Relaxed structures from a DFT study of ScCl3 adsorbed on Al/Sc-terminated Al3Sc(111) precovered with 10.3 H per nm²

They can include metastable forms and reference structures, such as a clean host or a free molecule. Learned potentials proposed many of the starting structures, and made any amorphous part.

A slab (Al48Cl3H12Sc17), relaxed in rev-vdW-DF2 with the first 32 atoms held:
80
Lattice="11.5808 0 0 -5.7904 10.0292 0 0 0 27.5" pbc="T T F"
Sc 0 0 6
Al 2.895 0 6
Sc 5.79 0 6
Al 8.686 0 6
Al -1.448 2.507 6
Al 1.448 2.507 6
Al 4.343 2.507 6
Al 7.238 2.507 6
Sc -2.895 5.015 6
Al 0 5.015 6
Sc 2.895 5.015 6
Al 5.79 5.015 6
Al -4.343 7.522 6
Al -1.448 7.522 6
Al 1.448 7.522 6
Al 4.343 7.522 6
Al 1.448 0.836 8.364
Al 4.343 0.836 8.364
Al 7.238 0.836 8.364
Al 10.133 0.836 8.364
Sc 0 3.343 8.364
Al 2.895 3.343 8.364
Sc 5.79 3.343 8.364
Al 8.686 3.343 8.364
Al -1.448 5.85 8.364
Al 1.448 5.85 8.364
Al 4.343 5.85 8.364
Al 7.238 5.85 8.364
Sc -2.895 8.358 8.364
Al 0 8.358 8.364
Sc 2.895 8.358 8.364
Al 5.79 8.358 8.364
Al -0.038 1.62 10.702
Sc 2.889 1.657 10.664
Sc 8.683 1.669 10.704
Al -1.474 4.18 10.735
Al 7.236 4.178 10.71
Al -2.898 6.671 10.732
Sc 5.818 6.7 10.674
Al -4.408 9.198 10.706
Al 5.784 1.647 10.785
Al 4.301 4.222 10.771
Sc 0 6.679 10.781
Al 1.397 9.224 10.792
Al 4.335 9.195 10.779
Al 1.456 4.189 10.874
Al 2.889 6.667 10.882
Al -1.432 9.2 10.858
Al 1.345 2.418 12.933
Al 4.44 2.652 12.96
Al 5.737 5.042 13.031
Al 4.382 7.51 13.023
Al -3.05 9.972 12.955
Al -1.453 2.525 13.083
Al 7.18 2.539 13.057
Al -0.152 4.98 13.141
Sc 8.605 4.998 13.097
Al -4.333 7.542 13.079
Al 2.834 9.998 13.124
Al -1.5 7.477 13.152
Al 1.467 7.61 13.15
Sc 11.538 0.004 13.326
Sc 5.628 0.082 13.59
Sc 2.685 4.962 13.787
H 9.873 0.919 14.142
H 7.37 1.029 14.085
H 8.613 3.198 14.098
H 7.07 5.921 14.108
H 4.495 5.98 14.079
H 5.756 8.13 14.124
H -1.518 5.903 14.153
H 3.687 0.097 14.32
H 1.907 3.139 14.329
H -0.662 8.299 14.39
H 0.81 4.959 14.502
H 2.099 6.782 14.491
Sc 3.046 1.776 15.311
Cl 0.961 0.557 15.86
Cl 5.252 0.923 16.096
Cl 3.311 4.117 16.182

A slab (Al48Cl3H12Sc17), relaxed in rev-vdW-DF2 with the first 32 atoms held:
80
Lattice="11.5808 0 0 -5.7904 10.0292 0 0 0 27.5" pbc="T T F"
Sc 0 0 6
Al 2.895 0 6
Sc 5.79 0 6
Al 8.686 0 6
Al -1.448 2.507 6
Al 1.448 2.507 6
Al 4.343 2.507 6
Al 7.238 2.507 6
Sc -2.895 5.015 6
Al 0 5.015 6
Sc 2.895 5.015 6
Al 5.79 5.015 6
Al -4.343 7.522 6
Al -1.448 7.522 6
Al 1.448 7.522 6
Al 4.343 7.522 6
Al 1.448 0.836 8.364
Al 4.343 0.836 8.364
Al 7.238 0.836 8.364
Al 10.133 0.836 8.364
Sc 0 3.343 8.364
Al 2.895 3.343 8.364
Sc 5.79 3.343 8.364
Al 8.686 3.343 8.364
Al -1.448 5.85 8.364
Al 1.448 5.85 8.364
Al 4.343 5.85 8.364
Al 7.238 5.85 8.364
Sc -2.895 8.358 8.364
Al 0 8.358 8.364
Sc 2.895 8.358 8.364
Al 5.79 8.358 8.364
Sc 8.688 1.67 10.61
Sc 2.893 1.695 10.736
Al 1.451 4.183 10.734
Al 4.341 4.18 10.739
Al -2.898 6.697 10.735
Sc 0.012 6.679 10.744
Al 2.893 6.681 10.734
Sc 5.769 6.676 10.736
Al -4.341 9.192 10.732
Al -1.459 9.191 10.735
Al -0.002 1.629 10.801
Al 5.786 1.633 10.809
Al -1.484 4.202 10.81
Al 7.268 4.202 10.809
Al 1.41 9.213 10.81
Al 4.378 9.217 10.801
Al 8.679 0.08 12.974
Al 7.298 2.473 12.969
Al 10.061 2.472 12.974
Al -1.495 7.549 12.959
Al -4.313 7.551 12.956
Al -2.906 9.988 12.956
Al 1.419 2.556 13.121
Al 4.364 2.56 13.122
Al 0.025 4.968 13.135
Sc 2.89 5.018 13.112
Al 5.755 4.972 13.123
Al 1.499 7.522 13.137
Al 4.284 7.524 13.12
Sc -2.901 5.119 13.57
Sc -5.712 9.984 13.585
Sc -0.093 9.982 13.57
H 7.432 0.956 14.091
H 9.92 0.959 14.097
H 8.678 3.115 14.091
H 2.893 3.264 14.099
H 1.372 5.895 14.11
H 4.41 5.891 14.099
H 0.943 1.589 14.384
H 4.812 1.574 14.379
H -1.06 5.043 14.389
H 6.834 5.074 14.38
H 0.894 8.428 14.39
H 4.887 8.417 14.383
Sc -2.902 8.361 15.365
Cl -2.898 6.041 16.088
Cl -4.913 9.523 16.089
Cl -0.891 9.518 16.088

A slab (Al48Cl3H12Sc17), relaxed in rev-vdW-DF2 with the first 32 atoms held:
80
Lattice="11.5808 0 0 -5.7904 10.0292 0 0 0 27.5" pbc="T T F"
Sc 0 0 6
Al 2.895 0 6
Sc 5.79 0 6
Al 8.686 0 6
Al -1.448 2.507 6
Al 1.448 2.507 6
Al 4.343 2.507 6
Al 7.238 2.507 6
Sc -2.895 5.015 6
Al 0 5.015 6
Sc 2.895 5.015 6
Al 5.79 5.015 6
Al -4.343 7.522 6
Al -1.448 7.522 6
Al 1.448 7.522 6
Al 4.343 7.522 6
Al 1.448 0.836 8.364
Al 4.343 0.836 8.364
Al 7.238 0.836 8.364
Al 10.133 0.836 8.364
Sc 0 3.343 8.364
Al 2.895 3.343 8.364
Sc 5.79 3.343 8.364
Al 8.686 3.343 8.364
Al -1.448 5.85 8.364
Al 1.448 5.85 8.364
Al 4.343 5.85 8.364
Al 7.238 5.85 8.364
Sc -2.895 8.358 8.364
Al 0 8.358 8.364
Sc 2.895 8.358 8.364
Al 5.79 8.358 8.364
Sc 2.894 1.711 10.593
Sc 8.685 1.695 10.645
Al -0.039 1.582 10.681
Al -1.46 4.173 10.732
Al 7.229 4.173 10.724
Al -2.898 6.659 10.714
Al 5.79 1.596 10.762
Al 4.326 4.188 10.811
Al 2.901 6.635 10.784
Sc -0.009 6.688 10.789
Sc 5.794 6.691 10.775
Al -4.355 9.201 10.822
Al -1.447 9.203 10.82
Al 1.417 9.186 10.843
Al 4.351 9.175 10.844
Al 1.446 4.184 10.851
Al 1.318 2.292 12.907
Al 2.889 0.089 12.954
Al 8.672 0.065 12.968
Al 4.464 2.411 12.982
Al 7.22 2.422 13.035
Al 10.166 2.442 13.034
Al 5.793 4.884 13.138
Sc 8.656 4.917 13.098
Al -0.07 4.951 13.143
Al -4.275 7.412 13.13
Al -1.559 7.411 13.128
Al 1.54 7.464 13.149
Al 4.251 7.407 13.186
Sc 2.862 4.772 13.561
Sc 5.827 9.796 13.648
Sc -0.068 9.82 13.652
H 7.419 0.922 14.099
H 9.912 0.877 14.086
H 8.683 3.116 14.078
H -1.404 5.721 14.146
H 4.553 5.726 14.134
H 7.094 5.67 14.151
H 1.895 3.095 14.252
H 1.071 5.293 14.36
H -1.144 8.33 14.438
H -4.674 8.321 14.461
H 1.095 8.382 14.499
H 4.64 8.4 14.503
Sc 2.927 1.706 15.376
Cl 4.967 0.541 16.085
Cl 0.809 0.653 16.054
Cl 3.289 4.03 16.115

A slab (Al48Cl3H12Sc17), relaxed in rev-vdW-DF2 with the first 32 atoms held:
80
Lattice="11.5808 0 0 -5.7904 10.0292 0 0 0 27.5" pbc="T T F"
Sc 0 0 6
Al 2.895 0 6
Sc 5.79 0 6
Al 8.686 0 6
Al -1.448 2.507 6
Al 1.448 2.507 6
Al 4.343 2.507 6
Al 7.238 2.507 6
Sc -2.895 5.015 6
Al 0 5.015 6
Sc 2.895 5.015 6
Al 5.79 5.015 6
Al -4.343 7.522 6
Al -1.448 7.522 6
Al 1.448 7.522 6
Al 4.343 7.522 6
Al 1.448 0.836 8.364
Al 4.343 0.836 8.364
Al 7.238 0.836 8.364
Al 10.133 0.836 8.364
Sc 0 3.343 8.364
Al 2.895 3.343 8.364
Sc 5.79 3.343 8.364
Al 8.686 3.343 8.364
Al -1.448 5.85 8.364
Al 1.448 5.85 8.364
Al 4.343 5.85 8.364
Al 7.238 5.85 8.364
Sc -2.895 8.358 8.364
Al 0 8.358 8.364
Sc 2.895 8.358 8.364
Al 5.79 8.358 8.364
Sc 0.003 6.686 10.61
Al -0.002 1.667 10.733
Sc 2.875 1.662 10.735
Al 5.788 1.683 10.735
Sc 8.698 1.665 10.745
Al 4.345 4.178 10.732
Al 7.227 4.176 10.735
Sc 5.789 6.71 10.736
Al -4.345 9.195 10.738
Al 4.346 9.198 10.734
Al -1.485 4.2 10.81
Al 1.484 4.203 10.8
Al -2.899 6.648 10.809
Al 2.893 6.645 10.801
Al -1.416 9.217 10.809
Al 1.412 9.216 10.811
Al 4.374 2.538 12.957
Al 7.192 2.535 12.96
Al 5.781 4.974 12.958
Al -0.005 5.095 12.973
Al -1.386 7.487 12.969
Al 1.376 7.487 12.975
Sc -0.003 0.005 13.111
Al -1.393 2.51 13.136
Al 1.391 2.509 13.119
Al -4.32 7.576 13.122
Al 4.315 7.573 13.12
Al -2.929 9.987 13.122
Al 2.922 9.984 13.136
Sc 5.786 0.104 13.571
Sc 2.974 4.971 13.582
Sc 8.595 4.968 13.572
H 1.516 0.88 14.098
H 10.059 0.88 14.107
H -1.251 5.972 14.091
H 1.236 5.972 14.096
H -0.006 8.129 14.092
H 5.789 8.28 14.098
H 7.628 0.024 14.391
H 3.938 0.061 14.38
H 1.991 3.405 14.382
H 9.582 3.413 14.391
H 3.834 6.608 14.383
H 7.703 6.588 14.379
Sc 5.788 3.347 15.366
Cl 5.79 1.026 16.09
Cl 3.776 4.509 16.088
Cl 7.799 4.507 16.089

A slab (Al48Cl3H12Sc17), relaxed in rev-vdW-DF2 with the first 32 atoms held:
80
Lattice="11.5808 0 0 -5.7904 10.0292 0 0 0 27.5" pbc="T T F"
Sc 0 0 6
Al 2.895 0 6
Sc 5.79 0 6
Al 8.686 0 6
Al -1.448 2.507 6
Al 1.448 2.507 6
Al 4.343 2.507 6
Al 7.238 2.507 6
Sc -2.895 5.015 6
Al 0 5.015 6
Sc 2.895 5.015 6
Al 5.79 5.015 6
Al -4.343 7.522 6
Al -1.448 7.522 6
Al 1.448 7.522 6
Al 4.343 7.522 6
Al 1.448 0.836 8.364
Al 4.343 0.836 8.364
Al 7.238 0.836 8.364
Al 10.133 0.836 8.364
Sc 0 3.343 8.364
Al 2.895 3.343 8.364
Sc 5.79 3.343 8.364
Al 8.686 3.343 8.364
Al -1.448 5.85 8.364
Al 1.448 5.85 8.364
Al 4.343 5.85 8.364
Al 7.238 5.85 8.364
Sc -2.895 8.358 8.364
Al 0 8.358 8.364
Sc 2.895 8.358 8.364
Al 5.79 8.358 8.364
Al -0.033 1.628 10.704
Sc 2.869 1.657 10.714
Sc 8.697 1.674 10.696
Al -1.461 4.185 10.747
Al 7.238 4.176 10.709
Al -2.9 6.665 10.734
Sc 5.8 6.693 10.694
Al -4.394 9.188 10.714
Al 4.305 9.168 10.73
Al 5.791 1.635 10.775
Al 4.313 4.198 10.776
Al 2.88 6.643 10.802
Sc -0.011 6.681 10.754
Al 1.404 9.205 10.806
Al 1.454 4.196 10.852
Al -1.433 9.202 10.852
Al 4.451 2.581 12.947
Al 7.211 2.523 13.039
Al 1.32 2.409 13.063
Al -1.452 2.512 13.091
Al 5.777 4.991 13.05
Sc 8.635 5 13.118
Al -4.344 7.529 13.091
Al -1.49 7.479 13.15
Al 4.263 7.481 13.087
Al 1.492 7.551 13.085
Al -3.054 9.984 13.061
Al 2.81 9.988 13.105
Sc 5.669 9.975 13.105
Al -0.064 5.012 13.159
Sc 5.622 0.047 13.622
Sc 2.845 4.848 13.636
H 1.418 0.819 14.043
H 9.905 0.843 14.119
H 7.395 0.988 14.052
H 8.68 3.191 14.115
H 4.541 5.935 14.051
H 7.085 5.926 14.121
H 5.707 8.167 14.102
H -1.422 5.855 14.15
H 3.694 0.241 14.431
H 2.019 3.106 14.445
H 1.025 5.246 14.438
H -0.78 8.32 14.435
Sc 3.493 2.028 15.659
Cl 5.596 0.888 16.15
Cl 3.557 4.421 16.154
Cl 1.801 1.063 16.898

A slab (Al48Cl3H12Sc17), relaxed in rev-vdW-DF2 with the first 32 atoms held:
80
Lattice="11.5808 0 0 -5.7904 10.0292 0 0 0 27.5" pbc="T T F"
Sc 0 0 6
Al 2.895 0 6
Sc 5.79 0 6
Al 8.686 0 6
Al -1.448 2.507 6
Al 1.448 2.507 6
Al 4.343 2.507 6
Al 7.238 2.507 6
Sc -2.895 5.015 6
Al 0 5.015 6
Sc 2.895 5.015 6
Al 5.79 5.015 6
Al -4.343 7.522 6
Al -1.448 7.522 6
Al 1.448 7.522 6
Al 4.343 7.522 6
Al 1.448 0.836 8.364
Al 4.343 0.836 8.364
Al 7.238 0.836 8.364
Al 10.133 0.836 8.364
Sc 0 3.343 8.364
Al 2.895 3.343 8.364
Sc 5.79 3.343 8.364
Al 8.686 3.343 8.364
Al -1.448 5.85 8.364
Al 1.448 5.85 8.364
Al 4.343 5.85 8.364
Al 7.238 5.85 8.364
Sc -2.895 8.358 8.364
Al 0 8.358 8.364
Sc 2.895 8.358 8.364
Al 5.79 8.358 8.364
Al 5.786 1.65 10.733
Sc 2.904 1.679 10.694
Al 1.41 4.154 10.73
Al 4.292 4.173 10.714
Al 2.862 6.642 10.704
Sc 0.011 6.689 10.696
Sc 5.765 6.671 10.713
Al -1.448 9.191 10.71
Al 1.433 9.2 10.747
Al -0.016 1.628 10.803
Sc 8.674 1.666 10.755
Al -1.492 4.19 10.806
Al -2.896 6.648 10.775
Al -4.373 9.212 10.775
Al 7.252 4.187 10.853
Al 4.35 9.21 10.851
Al -4.236 7.593 12.947
Al -1.475 7.535 13.038
Al -2.91 10.003 13.049
Al -1.409 2.536 13.087
Al 1.364 2.466 13.088
Al 4.341 2.512 13.092
Al -0.085 4.973 13.103
Sc 2.775 4.959 13.105
Al 5.63 4.968 13.059
Al 4.216 7.422 13.059
Al 1.443 7.525 13.091
Sc -0.052 10.014 13.118
Al 7.195 2.463 13.152
Al 2.828 10.024 13.16
Sc 8.515 5.058 13.621
Sc 5.74 9.86 13.632
H 1.644 0.92 14.05
H 4.312 5.835 14.041
H 4.188 0.907 14.12
H 2.81 3.151 14.102
H 1.222 5.861 14.118
H -1.291 5.998 14.052
H -0.013 8.203 14.114
H 7.262 0.836 14.152
H 9.71 0.241 14.433
H 7.893 3.309 14.44
H 6.589 5.256 14.429
H 4.913 8.122 14.441
Sc 6.387 7.041 15.662
Cl -3.091 5.898 16.149
Cl -5.131 9.435 16.154
Cl 4.691 6.07 16.89

A slab (Al48H12Sc16), relaxed in rev-vdW-DF2 with the first 32 atoms held:
76
Lattice="11.5808 0 0 -5.7904 10.0292 0 0 0 27.5" pbc="T T F"
Sc 0 0 6
Al 2.895 0 6
Sc 5.79 0 6
Al 8.686 0 6
Al -1.448 2.507 6
Al 1.448 2.507 6
Al 4.343 2.507 6
Al 7.238 2.507 6
Sc -2.895 5.015 6
Al 0 5.015 6
Sc 2.895 5.015 6
Al 5.79 5.015 6
Al -4.343 7.522 6
Al -1.448 7.522 6
Al 1.448 7.522 6
Al 4.343 7.522 6
Al 1.448 0.836 8.364
Al 4.343 0.836 8.364
Al 7.238 0.836 8.364
Al 10.133 0.836 8.364
Sc 0 3.343 8.364
Al 2.895 3.343 8.364
Sc 5.79 3.343 8.364
Al 8.686 3.343 8.364
Al -1.448 5.85 8.364
Al 1.448 5.85 8.364
Al 4.343 5.85 8.364
Al 7.238 5.85 8.364
Sc -2.895 8.358 8.364
Al 0 8.358 8.364
Sc 2.895 8.358 8.364
Al 5.79 8.358 8.364
Sc 0.001 6.686 10.623
Al -0.002 1.648 10.747
Al 5.788 1.687 10.728
Al 1.475 4.182 10.749
Al 4.353 4.173 10.729
Al 7.223 4.173 10.729
Al 2.906 6.661 10.75
Al 4.363 9.206 10.747
Sc 2.884 1.668 10.779
Sc 8.69 1.669 10.785
Al -1.475 4.178 10.757
Al -2.913 6.663 10.751
Sc 5.788 6.697 10.779
Al -4.36 9.204 10.754
Al -1.436 9.22 10.751
Al 1.435 9.217 10.757
Al -0.006 5.074 12.958
Al -1.406 7.498 12.956
Al 1.394 7.497 12.959
Al 4.418 2.56 13.063
Al 7.148 2.559 13.062
Al 5.782 4.922 13.063
Sc 5.788 0 13.177
Sc 11.576 0.003 13.169
Al -1.402 2.545 13.203
Al 1.397 2.542 13.189
Sc -2.897 5.017 13.177
Sc 2.883 5.022 13.173
Al 4.288 7.548 13.188
Al -4.297 7.552 13.189
Al -2.897 9.975 13.192
Al 2.887 9.971 13.202
H -1.28 5.956 14.058
H 1.266 5.957 14.06
H -0.005 8.159 14.057
H 1.548 0.893 14.165
H 10.023 0.899 14.17
H 5.798 8.244 14.166
H 4.119 0.223 14.369
H 7.45 0.209 14.382
H 2.235 3.472 14.374
H 9.331 3.472 14.382
H 3.895 6.363 14.375
H 7.654 6.352 14.368
